Relaxed structures from a DFT study of H at the Σ7 (321)[-111] symmetric tilt grain boundary in fcc Rh

They can include metastable forms and reference structures, such as a clean host or a free molecule. Learned potentials proposed many of the starting structures, and made any amorphous part.

A periodic cell (1 H and 144 Rh atoms), relaxed in r2SCAN with the first 24 atoms held:
145
Lattice="8.7772 -4.1051 0 2.1943 8.2103 0 0 0 24.8754" pbc="T T T"
Rh 4.859 -0.434 0.525
Rh 2.664 3.671 0.525
Rh 9.247 3.671 0.525
Rh 2.851 1.184 0.847
Rh 9.433 1.184 0.847
Rh 7.239 5.289 0.847
Rh 9.316 -1.677 1.377
Rh 7.122 2.428 1.377
Rh 4.928 6.534 1.377
Rh 0.515 -0.152 1.903
Rh 7.097 -0.152 1.903
Rh 4.903 3.953 1.903
Rh 3.806 -0.152 22.973
Rh 1.611 3.953 22.973
Rh 8.194 3.953 22.973
Rh 6.025 -1.676 23.498
Rh 3.831 2.429 23.498
Rh 10.413 2.429 23.498
Rh 8.336 -2.921 24.029
Rh 6.142 1.184 24.029
Rh 3.947 5.289 24.029
Rh 1.568 -0.434 24.351
Rh 8.15 -0.434 24.351
Rh 5.956 3.671 24.351
Rh 7.137 -2.772 2.422
Rh 4.942 1.333 2.423
Rh 2.748 5.438 2.423
Rh 4.929 -1.33 2.946
Rh 2.735 2.774 2.945
Rh 9.318 2.773 2.945
Rh 2.732 0.141 3.405
Rh 9.315 0.141 3.406
Rh 7.12 4.246 3.405
Rh 0.551 1.615 3.932
Rh 7.133 1.614 3.934
Rh 4.939 5.719 3.934
Rh 7.135 -1.025 4.44
Rh 4.94 3.079 4.439
Rh 2.746 7.184 4.44
Rh 4.943 0.435 4.964
Rh 2.748 4.54 4.963
Rh 9.33 4.543 4.956
Rh 4.942 -2.21 5.464
Rh 2.748 1.894 5.463
Rh 9.331 1.894 5.464
Rh 2.741 -0.741 5.947
Rh 9.322 -0.742 5.948
Rh 7.127 3.365 5.947
Rh 0.556 0.738 6.479
Rh 7.139 0.741 6.486
Rh 4.945 4.845 6.485
Rh 7.129 -1.894 6.97
Rh 4.935 2.211 6.968
Rh 2.741 6.315 6.967
Rh 4.936 -0.435 7.469
Rh 2.74 3.667 7.469
Rh 9.325 3.672 7.456
Rh 2.745 1.025 7.994
Rh 9.327 1.022 7.988
Rh 7.133 5.13 7.994
Rh 9.329 -1.617 8.496
Rh 7.131 2.494 8.497
Rh 4.942 6.598 8.498
Rh 0.564 -0.139 9.015
Rh 7.147 -0.138 9.027
Rh 4.951 3.963 9.029
Rh 7.142 -2.777 9.49
Rh 4.949 1.328 9.488
Rh 2.774 5.426 9.477
Rh 4.937 -1.33 10.008
Rh 2.745 2.765 10.011
Rh 9.312 2.79 9.994
Rh 2.775 0.152 10.538
Rh 7.158 4.264 10.54
Rh 9.351 0.136 10.559
Rh 0.559 1.663 11.057
Rh 7.132 1.678 11.068
Rh 4.961 5.785 11.059
H 9.949 1.697 11.264
Rh 7.023 -1.185 11.589
Rh 4.832 2.915 11.591
Rh 2.655 7.044 11.581
Rh 5.015 0.428 11.914
Rh 2.847 4.529 11.92
Rh 9.394 4.546 11.917
Rh 1.734 0.437 12.97
Rh 8.288 0.43 12.98
Rh 6.112 4.535 12.966
Rh 3.731 -1.187 13.289
Rh 1.532 2.921 13.288
Rh 8.118 2.925 13.3
Rh 6.042 -2.429 13.822
Rh 3.852 1.679 13.818
Rh 1.656 5.767 13.837
Rh 6.058 0.152 14.345
Rh 3.872 4.256 14.344
Rh 10.454 4.256 14.336
Rh 8.221 -1.334 14.872
Rh 6.028 2.773 14.87
Rh 3.833 6.879 14.867
Rh 1.652 1.33 15.39
Rh 8.234 1.329 15.395
Rh 6.042 5.435 15.388
Rh 3.848 -0.141 15.851
Rh 1.654 3.961 15.853
Rh 8.238 3.964 15.852
Rh 6.032 -1.613 16.379
Rh 3.839 2.491 16.378
Rh 10.421 2.492 16.377
Rh 8.225 -3.081 16.882
Rh 6.029 1.025 16.884
Rh 3.836 5.131 16.882
Rh 1.64 -0.435 17.407
Rh 8.223 -0.436 17.409
Rh 6.029 3.67 17.407
Rh 1.64 2.21 17.909
Rh 8.223 2.211 17.911
Rh 6.028 6.316 17.908
Rh 3.843 0.74 18.392
Rh 1.649 4.845 18.392
Rh 8.232 4.846 18.392
Rh 6.027 -0.741 18.928
Rh 3.833 3.365 18.928
Rh 10.416 3.364 18.928
Rh 8.23 -2.212 19.412
Rh 6.036 1.895 19.412
Rh 3.842 5.999 19.411
Rh 1.647 0.434 19.914
Rh 8.23 0.434 19.914
Rh 6.036 4.54 19.913
Rh 3.841 -1.026 20.437
Rh 1.646 3.079 20.436
Rh 8.23 3.079 20.437
Rh 6.032 -2.492 20.942
Rh 3.837 1.613 20.942
Rh 1.643 5.718 20.942
Rh 6.022 0.141 21.469
Rh 3.827 4.246 21.469
Rh 10.41 4.246 21.47
Rh 8.218 -1.331 21.931
Rh 6.024 2.775 21.931
Rh 3.829 6.88 21.931
Rh 1.649 1.332 22.452
Rh 8.232 1.332 22.452
Rh 6.037 5.437 22.452

A slab (1 H and 144 Rh atoms, net moment 12.3 μB), relaxed in r2SCAN with the first 24 atoms held:
145
Lattice="8.7772 -4.1051 0 2.1943 8.2103 0 0 0 36.84" pbc="T T F"
Rh 3.808 -0.15 16.514
Rh 1.614 3.955 16.514
Rh 8.196 3.955 16.514
Rh 6.025 -1.67 17.04
Rh 3.83 2.435 17.04
Rh 10.413 2.435 17.04
Rh 8.342 -2.913 17.57
Rh 6.148 1.192 17.57
Rh 3.953 5.297 17.57
Rh 1.571 -0.426 17.893
Rh 8.153 -0.427 17.893
Rh 5.959 3.678 17.893
Rh 4.862 -0.426 18.942
Rh 2.667 3.678 18.942
Rh 9.25 3.678 18.942
Rh 2.856 1.192 19.265
Rh 9.439 1.192 19.265
Rh 7.245 5.297 19.265
Rh 9.316 -1.67 19.795
Rh 7.122 2.435 19.795
Rh 4.927 6.54 19.795
Rh 0.517 -0.15 20.321
Rh 7.099 -0.15 20.321
Rh 4.905 3.955 20.321
Rh 1.694 0.467 6.492
Rh 8.277 0.467 6.492
Rh 6.083 4.572 6.492
Rh 3.844 -1.025 6.951
Rh 1.65 3.08 6.951
Rh 8.232 3.08 6.951
Rh 6.035 -2.502 7.414
Rh 3.841 1.603 7.414
Rh 1.646 5.708 7.414
Rh 6.04 0.141 7.868
Rh 3.845 4.246 7.868
Rh 10.428 4.246 7.868
Rh 8.212 -1.348 8.345
Rh 6.017 2.757 8.344
Rh 3.823 6.862 8.344
Rh 1.633 1.313 8.91
Rh 8.216 1.313 8.91
Rh 6.022 5.418 8.91
Rh 3.847 -0.136 9.418
Rh 1.653 3.969 9.418
Rh 8.235 3.969 9.418
Rh 6.045 -1.597 9.921
Rh 3.851 2.508 9.921
Rh 10.434 2.508 9.921
Rh 8.236 -3.061 10.416
Rh 6.041 1.044 10.416
Rh 3.847 5.15 10.416
Rh 1.64 -0.427 10.938
Rh 8.223 -0.427 10.938
Rh 6.029 3.678 10.938
Rh 1.64 2.211 11.424
Rh 8.223 2.211 11.424
Rh 6.029 6.316 11.424
Rh 3.84 0.739 11.919
Rh 1.646 4.844 11.919
Rh 8.229 4.844 11.919
Rh 6.027 -0.745 12.453
Rh 3.833 3.36 12.453
Rh 10.416 3.36 12.453
Rh 8.233 -2.212 12.944
Rh 6.039 1.893 12.944
Rh 3.844 5.998 12.944
Rh 1.65 0.436 13.453
Rh 8.233 0.436 13.453
Rh 6.039 4.541 13.453
Rh 3.845 -1.023 13.972
Rh 1.651 3.083 13.972
Rh 8.234 3.083 13.972
Rh 6.037 -2.488 14.482
Rh 3.842 1.617 14.482
Rh 1.648 5.722 14.482
Rh 6.023 0.141 15.004
Rh 3.829 4.246 15.004
Rh 10.412 4.246 15.004
Rh 8.22 -1.332 15.466
Rh 6.026 2.773 15.466
Rh 3.832 6.878 15.466
Rh 1.652 1.333 15.987
Rh 8.235 1.333 15.987
Rh 6.041 5.438 15.987
Rh 7.139 -2.773 20.849
Rh 4.944 1.333 20.848
Rh 2.75 5.439 20.848
Rh 4.929 -1.332 21.368
Rh 2.734 2.773 21.368
Rh 9.318 2.773 21.369
Rh 2.732 0.141 21.833
Rh 9.315 0.141 21.832
Rh 7.121 4.246 21.831
Rh 0.551 1.615 22.356
Rh 7.134 1.617 22.353
Rh 4.94 5.722 22.353
Rh 7.135 -1.024 22.863
Rh 4.943 3.082 22.862
Rh 2.748 7.188 22.864
Rh 4.943 0.435 23.381
Rh 2.748 4.542 23.382
Rh 9.331 4.541 23.383
Rh 4.942 -2.213 23.892
Rh 2.747 1.892 23.889
Rh 9.331 1.894 23.893
Rh 2.736 -0.747 24.381
Rh 9.319 -0.744 24.377
Rh 7.125 3.359 24.382
Rh 0.55 0.739 24.92
Rh 7.134 0.739 24.916
Rh 4.939 4.844 24.915
Rh 7.129 -1.894 25.412
Rh 4.933 2.21 25.41
Rh 2.738 6.315 25.415
Rh 4.933 -0.429 25.895
Rh 2.734 3.672 25.89
Rh 9.322 3.678 25.897
Rh 2.75 1.042 26.418
Rh 9.333 1.043 26.422
Rh 7.14 5.148 26.421
Rh 9.336 -1.603 26.922
Rh 7.144 2.51 26.916
Rh 4.95 6.612 26.913
Rh 0.559 -0.136 27.428
Rh 7.139 -0.135 27.415
Rh 4.934 3.967 27.409
Rh 7.122 -2.792 27.928
Rh 4.927 1.311 27.921
Rh 2.728 5.419 27.927
Rh 4.923 -1.348 28.491
Rh 2.731 2.757 28.483
Rh 9.315 2.765 28.492
Rh 2.759 0.139 28.961
Rh 9.33 0.145 28.965
Rh 7.131 4.246 28.969
Rh 0.564 1.626 29.449
Rh 7.135 1.605 29.42
Rh 4.941 5.703 29.415
Rh 7.134 -1.011 29.882
Rh 4.947 3.078 29.879
Rh 2.768 7.157 29.909
Rh 4.987 0.471 30.344
Rh 2.793 4.554 30.342
Rh 9.31 4.591 30.349
H 8.899 -3.641 30.835

A slab (1 H and 143 Rh atoms, net moment 11 μB), relaxed in r2SCAN with the first 24 atoms held:
144
Lattice="8.7772 -4.1051 0 2.1943 8.2103 0 0 0 36.84" pbc="T T F"
Rh 3.808 -0.15 16.514
Rh 1.614 3.955 16.514
Rh 8.196 3.955 16.514
Rh 6.025 -1.67 17.04
Rh 3.83 2.435 17.04
Rh 10.413 2.435 17.04
Rh 8.342 -2.913 17.57
Rh 6.148 1.192 17.57
Rh 3.953 5.297 17.57
Rh 1.571 -0.426 17.893
Rh 8.153 -0.427 17.893
Rh 5.959 3.678 17.893
Rh 4.862 -0.426 18.942
Rh 2.667 3.678 18.942
Rh 9.25 3.678 18.942
Rh 2.856 1.192 19.265
Rh 9.439 1.192 19.265
Rh 7.245 5.297 19.265
Rh 9.316 -1.67 19.795
Rh 7.122 2.435 19.795
Rh 4.927 6.54 19.795
Rh 0.517 -0.15 20.321
Rh 7.099 -0.15 20.321
Rh 4.905 3.955 20.321
Rh 1.696 0.467 6.492
Rh 8.278 0.467 6.492
Rh 6.084 4.572 6.492
Rh 3.845 -1.025 6.95
Rh 1.651 3.08 6.95
Rh 8.234 3.08 6.95
Rh 6.037 -2.502 7.414
Rh 3.842 1.603 7.414
Rh 1.648 5.708 7.414
Rh 6.041 0.14 7.868
Rh 3.847 4.245 7.868
Rh 10.43 4.245 7.868
Rh 8.213 -1.348 8.344
Rh 6.019 2.757 8.344
Rh 3.825 6.862 8.344
Rh 1.635 1.313 8.91
Rh 8.218 1.313 8.91
Rh 6.023 5.418 8.91
Rh 3.848 -0.137 9.418
Rh 1.654 3.969 9.418
Rh 8.237 3.968 9.418
Rh 6.047 -1.597 9.921
Rh 3.852 2.508 9.921
Rh 10.435 2.508 9.921
Rh 8.237 -3.061 10.416
Rh 6.042 1.044 10.416
Rh 3.848 5.149 10.416
Rh 1.641 -0.428 10.938
Rh 8.224 -0.428 10.938
Rh 6.03 3.678 10.938
Rh 1.641 2.211 11.424
Rh 8.224 2.211 11.424
Rh 6.03 6.316 11.424
Rh 3.841 0.739 11.919
Rh 1.647 4.844 11.919
Rh 8.23 4.844 11.919
Rh 6.028 -0.746 12.453
Rh 3.834 3.36 12.453
Rh 10.417 3.359 12.453
Rh 8.234 -2.212 12.944
Rh 6.04 1.893 12.944
Rh 3.845 5.998 12.944
Rh 1.651 0.436 13.453
Rh 8.234 0.436 13.453
Rh 6.04 4.541 13.453
Rh 3.846 -1.023 13.972
Rh 1.652 3.082 13.972
Rh 8.234 3.082 13.972
Rh 6.037 -2.489 14.482
Rh 3.843 1.617 14.482
Rh 1.648 5.722 14.482
Rh 6.023 0.14 15.004
Rh 3.829 4.246 15.003
Rh 10.412 4.246 15.003
Rh 8.221 -1.332 15.466
Rh 6.027 2.773 15.466
Rh 3.832 6.878 15.466
Rh 1.653 1.333 15.986
Rh 8.236 1.333 15.987
Rh 6.041 5.438 15.987
Rh 7.139 -2.772 20.846
Rh 4.945 1.334 20.847
Rh 2.75 5.438 20.847
Rh 4.928 -1.332 21.368
Rh 2.737 2.775 21.368
Rh 9.32 2.774 21.366
Rh 2.733 0.141 21.834
Rh 9.316 0.141 21.829
Rh 7.12 4.247 21.831
Rh 0.553 1.616 22.347
Rh 7.135 1.619 22.349
Rh 4.941 5.722 22.355
Rh 7.138 -1.023 22.858
Rh 4.943 3.084 22.865
Rh 2.747 7.181 22.873
Rh 4.945 0.439 23.379
Rh 2.749 4.538 23.385
Rh 9.331 4.538 23.378
Rh 4.941 -2.212 23.889
Rh 2.749 1.896 23.891
Rh 9.327 1.887 23.889
Rh 2.738 -0.734 24.384
Rh 9.323 -0.745 24.378
Rh 7.125 3.358 24.38
Rh 0.551 0.74 24.916
Rh 7.132 0.739 24.908
Rh 4.939 4.847 24.919
Rh 7.131 -1.9 25.4
Rh 4.935 2.214 25.416
Rh 2.741 6.316 25.405
Rh 4.943 -0.433 25.889
Rh 2.744 3.684 25.904
Rh 9.325 3.672 25.886
Rh 2.752 1.035 26.418
Rh 9.341 1.044 26.422
Rh 7.139 5.145 26.416
Rh 9.343 -1.595 26.898
Rh 7.15 2.505 26.913
Rh 4.944 6.606 26.916
Rh 0.563 -0.149 27.412
Rh 7.125 -0.148 27.404
Rh 4.938 3.977 27.436
Rh 7.123 -2.802 27.913
Rh 4.92 1.308 27.915
Rh 2.729 5.397 27.992
Rh 4.924 -1.349 28.474
Rh 2.742 2.791 28.473
Rh 9.327 2.753 28.478
Rh 9.323 0.119 28.91
Rh 2.756 0.142 28.971
Rh 7.15 4.246 28.964
Rh 0.56 1.623 29.395
Rh 7.15 1.59 29.413
Rh 4.919 5.705 29.435
Rh 7.138 -1.029 29.873
Rh 4.993 3.054 29.879
Rh 2.769 7.248 29.85
Rh 4.994 0.455 30.328
Rh 9.381 4.587 30.335
H 4.467 4.547 30.641

A slab (1 H and 143 Rh atoms, net moment 11 μB), relaxed in r2SCAN with the first 24 atoms held:
144
Lattice="8.7772 -4.1051 0 2.1943 8.2103 0 0 0 36.84" pbc="T T F"
Rh 3.808 -0.15 16.514
Rh 1.614 3.955 16.514
Rh 8.196 3.955 16.514
Rh 6.025 -1.67 17.04
Rh 3.83 2.435 17.04
Rh 10.413 2.435 17.04
Rh 8.342 -2.913 17.57
Rh 6.148 1.192 17.57
Rh 3.953 5.297 17.57
Rh 1.571 -0.426 17.893
Rh 8.153 -0.427 17.893
Rh 5.959 3.678 17.893
Rh 4.862 -0.426 18.942
Rh 2.667 3.678 18.942
Rh 9.25 3.678 18.942
Rh 2.856 1.192 19.265
Rh 9.439 1.192 19.265
Rh 7.245 5.297 19.265
Rh 9.316 -1.67 19.795
Rh 7.122 2.435 19.795
Rh 4.927 6.54 19.795
Rh 0.517 -0.15 20.321
Rh 7.099 -0.15 20.321
Rh 4.905 3.955 20.321
Rh 1.696 0.467 6.492
Rh 8.279 0.467 6.492
Rh 6.085 4.572 6.492
Rh 3.846 -1.025 6.95
Rh 1.652 3.08 6.95
Rh 8.235 3.08 6.95
Rh 6.037 -2.503 7.414
Rh 3.843 1.603 7.414
Rh 1.649 5.708 7.414
Rh 6.042 0.14 7.867
Rh 3.848 4.245 7.868
Rh 10.431 4.245 7.868
Rh 8.214 -1.349 8.344
Rh 6.019 2.757 8.344
Rh 3.825 6.862 8.344
Rh 1.635 1.313 8.91
Rh 8.218 1.313 8.91
Rh 6.024 5.418 8.91
Rh 3.849 -0.137 9.418
Rh 1.654 3.968 9.418
Rh 8.237 3.968 9.418
Rh 6.047 -1.597 9.921
Rh 3.853 2.508 9.921
Rh 10.436 2.508 9.921
Rh 8.237 -3.061 10.416
Rh 6.043 1.044 10.416
Rh 3.849 5.149 10.416
Rh 1.642 -0.428 10.938
Rh 8.225 -0.428 10.938
Rh 6.03 3.677 10.938
Rh 1.642 2.211 11.424
Rh 8.225 2.211 11.424
Rh 6.03 6.316 11.424
Rh 3.842 0.739 11.919
Rh 1.647 4.844 11.919
Rh 8.23 4.844 11.919
Rh 6.028 -0.746 12.453
Rh 3.834 3.36 12.453
Rh 10.417 3.359 12.453
Rh 8.234 -2.212 12.944
Rh 6.04 1.893 12.944
Rh 3.846 5.998 12.944
Rh 1.652 0.436 13.453
Rh 8.234 0.436 13.453
Rh 6.04 4.541 13.453
Rh 3.846 -1.023 13.972
Rh 1.652 3.082 13.972
Rh 8.234 3.082 13.972
Rh 6.037 -2.489 14.482
Rh 3.843 1.617 14.482
Rh 1.649 5.722 14.482
Rh 6.024 0.14 15.004
Rh 3.829 4.245 15.003
Rh 10.412 4.246 15.004
Rh 8.221 -1.332 15.466
Rh 6.027 2.773 15.466
Rh 3.832 6.878 15.466
Rh 1.653 1.333 15.986
Rh 8.236 1.332 15.987
Rh 6.041 5.438 15.987
Rh 7.139 -2.772 20.847
Rh 4.944 1.333 20.848
Rh 2.75 5.438 20.848
Rh 4.928 -1.33 21.369
Rh 2.735 2.774 21.368
Rh 9.32 2.774 21.367
Rh 2.732 0.141 21.837
Rh 9.316 0.141 21.831
Rh 7.119 4.247 21.83
Rh 7.134 1.619 22.349
Rh 0.551 1.615 22.354
Rh 4.94 5.724 22.355
Rh 7.137 -1.022 22.858
Rh 4.941 3.085 22.862
Rh 2.747 7.182 22.873
Rh 4.944 0.439 23.382
Rh 2.747 4.539 23.387
Rh 9.33 4.54 23.378
Rh 4.941 -2.211 23.889
Rh 2.747 1.897 23.892
Rh 9.327 1.889 23.89
Rh 2.738 -0.735 24.394
Rh 9.323 -0.742 24.381
Rh 7.123 3.361 24.379
Rh 0.548 0.742 24.917
Rh 7.133 0.741 24.908
Rh 4.938 4.847 24.913
Rh 7.129 -1.896 25.4
Rh 4.933 2.214 25.412
Rh 2.741 6.319 25.409
Rh 4.943 -0.424 25.898
Rh 2.743 3.686 25.909
Rh 9.322 3.675 25.887
Rh 2.749 1.036 26.421
Rh 9.339 1.048 26.423
Rh 7.137 5.149 26.414
Rh 9.34 -1.591 26.901
Rh 7.147 2.508 26.912
Rh 4.942 6.61 26.921
Rh 0.56 -0.147 27.415
Rh 7.124 -0.146 27.405
Rh 4.931 3.976 27.424
Rh 7.124 -2.797 27.91
Rh 4.92 1.314 27.922
Rh 2.733 5.403 27.989
Rh 4.922 -1.344 28.476
Rh 2.74 2.794 28.479
Rh 9.325 2.753 28.472
Rh 9.319 0.128 28.909
Rh 2.749 0.155 28.968
Rh 7.138 4.253 28.963
Rh 0.562 1.631 29.401
Rh 7.14 1.597 29.415
Rh 4.958 5.673 29.435
Rh 7.136 -1.023 29.873
Rh 4.993 3.055 29.854
Rh 2.728 7.258 29.906
Rh 4.994 0.46 30.334
Rh 9.366 4.595 30.329
H 3.827 6.113 30.643

A slab (1 H and 144 Rh atoms, net moment 12.6 μB), relaxed in r2SCAN with the first 24 atoms held:
145
Lattice="8.7772 -4.1051 0 2.1943 8.2103 0 0 0 36.84" pbc="T T F"
Rh 3.808 -0.15 16.514
Rh 1.614 3.955 16.514
Rh 8.196 3.955 16.514
Rh 6.025 -1.67 17.04
Rh 3.83 2.435 17.04
Rh 10.413 2.435 17.04
Rh 8.342 -2.913 17.57
Rh 6.148 1.192 17.57
Rh 3.953 5.297 17.57
Rh 1.571 -0.426 17.893
Rh 8.153 -0.427 17.893
Rh 5.959 3.678 17.893
Rh 4.862 -0.426 18.942
Rh 2.667 3.678 18.942
Rh 9.25 3.678 18.942
Rh 2.856 1.192 19.265
Rh 9.439 1.192 19.265
Rh 7.245 5.297 19.265
Rh 9.316 -1.67 19.795
Rh 7.122 2.435 19.795
Rh 4.927 6.54 19.795
Rh 0.517 -0.15 20.321
Rh 7.099 -0.15 20.321
Rh 4.905 3.955 20.321
Rh 8.265 0.444 6.489
Rh 1.725 0.47 6.487
H 9.999 3.151 6.481
Rh 6.071 4.579 6.496
Rh 8.193 3.081 6.925
Rh 3.852 -1.021 6.953
Rh 1.652 3.073 6.953
Rh 6.026 -2.487 7.413
Rh 3.847 1.607 7.419
Rh 1.659 5.684 7.388
Rh 10.446 4.271 7.843
Rh 6.043 0.144 7.871
Rh 3.846 4.247 7.873
Rh 8.211 -1.343 8.35
Rh 6.015 2.756 8.349
Rh 3.836 6.863 8.349
Rh 1.638 1.313 8.912
Rh 8.219 1.318 8.905
Rh 6.024 5.419 8.914
Rh 3.849 -0.135 9.422
Rh 1.651 3.971 9.418
Rh 8.239 3.969 9.41
Rh 6.047 -1.598 9.922
Rh 3.846 2.51 9.928
Rh 10.437 2.506 9.914
Rh 8.236 -3.066 10.408
Rh 6.043 1.046 10.416
Rh 3.847 5.149 10.418
Rh 1.641 -0.428 10.937
Rh 8.223 -0.428 10.938
Rh 6.03 3.678 10.937
Rh 1.639 2.206 11.428
Rh 8.226 2.212 11.422
Rh 6.03 6.316 11.425
Rh 3.842 0.738 11.92
Rh 1.647 4.843 11.918
Rh 8.232 4.844 11.917
Rh 6.029 -0.745 12.453
Rh 3.834 3.36 12.455
Rh 10.417 3.361 12.451
Rh 8.233 -2.21 12.947
Rh 6.04 1.893 12.944
Rh 3.845 5.998 12.945
Rh 1.651 0.436 13.453
Rh 8.234 0.437 13.452
Rh 6.04 4.541 13.453
Rh 3.846 -1.023 13.973
Rh 1.651 3.083 13.972
Rh 8.235 3.083 13.971
Rh 6.036 -2.489 14.481
Rh 3.843 1.617 14.483
Rh 1.648 5.722 14.481
Rh 6.024 0.14 15.004
Rh 3.829 4.246 15.004
Rh 10.412 4.244 15.002
Rh 8.22 -1.332 15.466
Rh 6.027 2.773 15.466
Rh 3.832 6.879 15.465
Rh 1.653 1.333 15.987
Rh 8.236 1.333 15.987
Rh 6.041 5.438 15.987
Rh 7.139 -2.773 20.848
Rh 4.944 1.333 20.848
Rh 2.75 5.438 20.848
Rh 4.929 -1.332 21.369
Rh 2.735 2.773 21.369
Rh 9.318 2.773 21.369
Rh 2.732 0.14 21.832
Rh 9.315 0.14 21.831
Rh 7.121 4.246 21.831
Rh 0.552 1.617 22.353
Rh 7.134 1.617 22.353
Rh 4.94 5.722 22.353
Rh 7.137 -1.023 22.863
Rh 4.943 3.082 22.863
Rh 2.749 7.187 22.863
Rh 4.943 0.436 23.382
Rh 2.749 4.541 23.382
Rh 9.332 4.541 23.382
Rh 4.943 -2.212 23.891
Rh 2.749 1.893 23.891
Rh 9.331 1.893 23.891
Rh 2.737 -0.746 24.382
Rh 9.32 -0.746 24.382
Rh 7.126 3.359 24.382
Rh 0.55 0.739 24.916
Rh 7.133 0.739 24.916
Rh 4.939 4.844 24.916
Rh 7.128 -1.894 25.411
Rh 4.933 2.211 25.411
Rh 2.739 6.316 25.411
Rh 4.933 -0.428 25.897
Rh 2.739 3.677 25.897
Rh 9.322 3.677 25.897
Rh 2.752 1.044 26.419
Rh 9.334 1.044 26.419
Rh 7.14 5.149 26.419
Rh 9.339 -1.598 26.914
Rh 7.144 2.508 26.914
Rh 4.95 6.613 26.914
Rh 0.557 -0.137 27.417
Rh 7.14 -0.137 27.417
Rh 4.946 3.968 27.417
Rh 7.121 -2.792 27.925
Rh 4.927 1.313 27.925
Rh 2.733 5.418 27.925
Rh 4.922 -1.349 28.491
Rh 2.728 2.757 28.491
Rh 9.311 2.757 28.491
Rh 2.751 0.14 28.967
Rh 9.333 0.14 28.967
Rh 7.139 4.245 28.967
Rh 0.551 1.603 29.421
Rh 7.134 1.602 29.421
Rh 4.94 5.708 29.421
Rh 7.138 -1.025 29.884
Rh 4.943 3.08 29.884
Rh 2.749 7.185 29.884
Rh 4.988 0.467 30.343
Rh 2.793 4.572 30.343
Rh 9.376 4.572 30.343

A slab (1 H and 144 Rh atoms, net moment 12 μB), relaxed in r2SCAN with the first 24 atoms held:
145
Lattice="8.7772 -4.1051 0 2.1943 8.2103 0 0 0 36.84" pbc="T T F"
Rh 3.808 -0.15 16.514
Rh 1.614 3.955 16.514
Rh 8.196 3.955 16.514
Rh 6.025 -1.67 17.04
Rh 3.83 2.435 17.04
Rh 10.413 2.435 17.04
Rh 8.342 -2.913 17.57
Rh 6.148 1.192 17.57
Rh 3.953 5.297 17.57
Rh 1.571 -0.426 17.893
Rh 8.153 -0.427 17.893
Rh 5.959 3.678 17.893
Rh 4.862 -0.426 18.942
Rh 2.667 3.678 18.942
Rh 9.25 3.678 18.942
Rh 2.856 1.192 19.265
Rh 9.439 1.192 19.265
Rh 7.245 5.297 19.265
Rh 9.316 -1.67 19.795
Rh 7.122 2.435 19.795
Rh 4.927 6.54 19.795
Rh 0.517 -0.15 20.321
Rh 7.099 -0.15 20.321
Rh 4.905 3.955 20.321
Rh 1.696 0.467 6.492
Rh 8.279 0.467 6.492
Rh 6.084 4.572 6.492
Rh 3.846 -1.025 6.95
Rh 1.651 3.08 6.95
Rh 8.234 3.08 6.95
Rh 6.037 -2.502 7.414
Rh 3.843 1.603 7.414
Rh 1.648 5.708 7.414
Rh 6.042 0.14 7.868
Rh 3.847 4.245 7.868
Rh 10.43 4.245 7.868
Rh 8.213 -1.348 8.344
Rh 6.019 2.757 8.344
Rh 3.825 6.862 8.344
Rh 1.635 1.313 8.91
Rh 8.218 1.313 8.91
Rh 6.024 5.418 8.91
Rh 3.849 -0.137 9.418
Rh 1.654 3.968 9.418
Rh 8.237 3.968 9.418
Rh 6.047 -1.597 9.921
Rh 3.853 2.508 9.921
Rh 10.435 2.508 9.921
Rh 8.237 -3.061 10.416
Rh 6.043 1.044 10.416
Rh 3.848 5.149 10.416
Rh 1.642 -0.428 10.938
Rh 8.224 -0.428 10.938
Rh 6.03 3.677 10.938
Rh 1.642 2.211 11.424
Rh 8.225 2.211 11.424
Rh 6.03 6.316 11.424
Rh 3.842 0.739 11.919
Rh 1.647 4.844 11.919
Rh 8.23 4.844 11.919
Rh 6.028 -0.746 12.453
Rh 3.834 3.36 12.453
Rh 10.417 3.359 12.453
Rh 8.234 -2.212 12.944
Rh 6.04 1.893 12.944
Rh 3.845 5.998 12.944
Rh 1.651 0.436 13.453
Rh 8.234 0.436 13.453
Rh 6.04 4.541 13.453
Rh 3.846 -1.023 13.972
Rh 1.652 3.082 13.972
Rh 8.234 3.082 13.972
Rh 6.037 -2.488 14.482
Rh 3.843 1.617 14.482
Rh 1.649 5.722 14.482
Rh 6.024 0.141 15.003
Rh 3.829 4.246 15.004
Rh 10.412 4.246 15.004
Rh 8.221 -1.332 15.466
Rh 6.026 2.773 15.466
Rh 3.832 6.878 15.466
Rh 1.653 1.333 15.987
Rh 8.236 1.333 15.987
Rh 6.041 5.438 15.987
Rh 7.139 -2.773 20.849
Rh 4.944 1.333 20.848
Rh 2.75 5.437 20.848
Rh 4.93 -1.332 21.369
Rh 2.734 2.772 21.369
Rh 9.317 2.772 21.369
Rh 2.732 0.141 21.831
Rh 9.315 0.14 21.83
Rh 7.121 4.246 21.831
Rh 0.551 1.614 22.358
Rh 7.135 1.616 22.354
Rh 4.94 5.722 22.352
Rh 7.137 -1.024 22.866
Rh 4.944 3.083 22.862
Rh 2.748 7.186 22.862
Rh 4.943 0.437 23.382
Rh 2.748 4.541 23.381
Rh 9.33 4.539 23.381
Rh 4.941 -2.212 23.89
Rh 2.749 1.895 23.891
Rh 9.332 1.892 23.892
Rh 2.737 -0.746 24.38
Rh 9.321 -0.744 24.381
Rh 7.126 3.36 24.384
Rh 0.552 0.74 24.912
Rh 7.134 0.741 24.918
Rh 4.938 4.844 24.915
Rh 7.127 -1.892 25.405
Rh 4.934 2.212 25.411
Rh 2.738 6.314 25.413
Rh 4.933 -0.427 25.895
Rh 2.738 3.675 25.895
Rh 9.324 3.679 25.897
Rh 2.753 1.043 26.418
Rh 9.336 1.045 26.424
Rh 7.139 5.151 26.418
Rh 9.337 -1.602 26.917
Rh 7.146 2.511 26.919
Rh 4.949 6.613 26.912
Rh 0.557 -0.136 27.413
Rh 7.14 -0.136 27.417
Rh 4.943 3.97 27.417
Rh 7.121 -2.79 27.912
Rh 4.928 1.313 27.924
Rh 2.729 5.418 27.93
Rh 4.921 -1.348 28.489
Rh 2.728 2.756 28.491
Rh 9.318 2.768 28.486
Rh 2.751 0.145 28.962
Rh 9.331 0.14 28.967
Rh 7.143 4.251 28.967
Rh 0.543 1.607 29.412
Rh 7.136 1.604 29.418
Rh 4.934 5.709 29.419
Rh 7.135 -1.026 29.883
Rh 4.947 3.079 29.882
Rh 2.781 7.167 29.917
Rh 4.991 0.468 30.342
Rh 2.795 4.552 30.348
Rh 9.339 4.591 30.376
H 10.516 3.59 31.194
